Relaxed structures: Sr2Y2AgAuSe6

In Sr2Y2AgAuSe6, every Au atom was replaced by Li, Na or Cu. Each began in the structure of Sr2Y2AgAuSe6, and the atoms and the lattice relaxed within its symmetry.

Sr2Y2LiAgSe6 (Amm2), relaxed in PBEsol:
{"group": "Amm2", "cell": {"a": 10.539, "b": 4.12, "c": 13.472}, "sites": [["Ag", "2a", 0, 0, 0.5285], ["Li", "2b", 0.5, 0, 0.4768], ["Se", "2a", 0, 0, 0.9097], ["Se", "2b", 0.5, 0, 0.0793], ["Se", "4c", 0.1958, 0, 0.6433], ["Se", "4c", 0.3152, 0, 0.3626], ["Sr", "2a", 0, 0, 0.2446], ["Sr", "2b", 0.5, 0, 0.7512], ["Y", "4c", 0.2477, 0, 0.999]]}

Sr2Y2LiAgSe6 (Amm2), relaxed in r2SCAN:
{"group": "Amm2", "cell": {"a": 10.696, "b": 4.171, "c": 13.693}, "sites": [["Ag", "2a", 0, 0, 0.5281], ["Li", "2b", 0.5, 0, 0.4773], ["Se", "2a", 0, 0, 0.91], ["Se", "2b", 0.5, 0, 0.0787], ["Se", "4c", 0.1951, 0, 0.6413], ["Se", "4c", 0.3169, 0, 0.365], ["Sr", "2a", 0, 0, 0.2449], ["Sr", "2b", 0.5, 0, 0.7504], ["Y", "4c", 0.2485, 0, 0.9989]]}

Sr2Y2NaAgSe6 (Amm2), relaxed in PBEsol:
{"group": "Amm2", "cell": {"a": 10.605, "b": 4.179, "c": 13.645}, "sites": [["Ag", "2a", 0, 0, 0.5261], ["Na", "2b", 0.5, 0, 0.4767], ["Se", "2a", 0, 0, 0.9101], ["Se", "2b", 0.5, 0, 0.0921], ["Se", "4c", 0.1937, 0, 0.6399], ["Se", "4c", 0.3003, 0, 0.3584], ["Sr", "2a", 0, 0, 0.246], ["Sr", "2b", 0.5, 0, 0.7537], ["Y", "4c", 0.2427, 0, 0.9994]]}

Sr2Y2NaAgSe6 (Amm2), relaxed in r2SCAN:
{"group": "Amm2", "cell": {"a": 10.764, "b": 4.231, "c": 13.857}, "sites": [["Ag", "2a", 0, 0, 0.5257], ["Na", "2b", 0.5, 0, 0.4782], ["Se", "2a", 0, 0, 0.9104], ["Se", "2b", 0.5, 0, 0.0908], ["Se", "4c", 0.1932, 0, 0.6379], ["Se", "4c", 0.3031, 0, 0.361], ["Sr", "2a", 0, 0, 0.2466], ["Sr", "2b", 0.5, 0, 0.7524], ["Y", "4c", 0.2435, 0, 0.9991]]}

Sr2Y2CuAgSe6 (Amm2), relaxed in PBEsol:
{"group": "Amm2", "cell": {"a": 10.507, "b": 4.076, "c": 13.485}, "sites": [["Ag", "2a", 0, 0, 0.5297], ["Cu", "2b", 0.5, 0, 0.4737], ["Se", "2a", 0, 0, 0.91], ["Se", "2b", 0.5, 0, 0.0784], ["Se", "4c", 0.1967, 0, 0.6449], ["Se", "4c", 0.3186, 0, 0.3623], ["Sr", "2a", 0, 0, 0.2437], ["Sr", "2b", 0.5, 0, 0.7512], ["Y", "4c", 0.2519, 0, 0.9994]]}

Sr2Y2CuAgSe6 (Amm2), relaxed in r2SCAN:
{"group": "Amm2", "cell": {"a": 10.666, "b": 4.132, "c": 13.702}, "sites": [["Ag", "2a", 0, 0, 0.5291], ["Cu", "2b", 0.5, 0, 0.4739], ["Se", "2a", 0, 0, 0.9103], ["Se", "2b", 0.5, 0, 0.078], ["Se", "4c", 0.1959, 0, 0.6428], ["Se", "4c", 0.3196, 0, 0.3646], ["Sr", "2a", 0, 0, 0.2442], ["Sr", "2b", 0.5, 0, 0.7508], ["Y", "4c", 0.2525, 0, 0.9995]]}
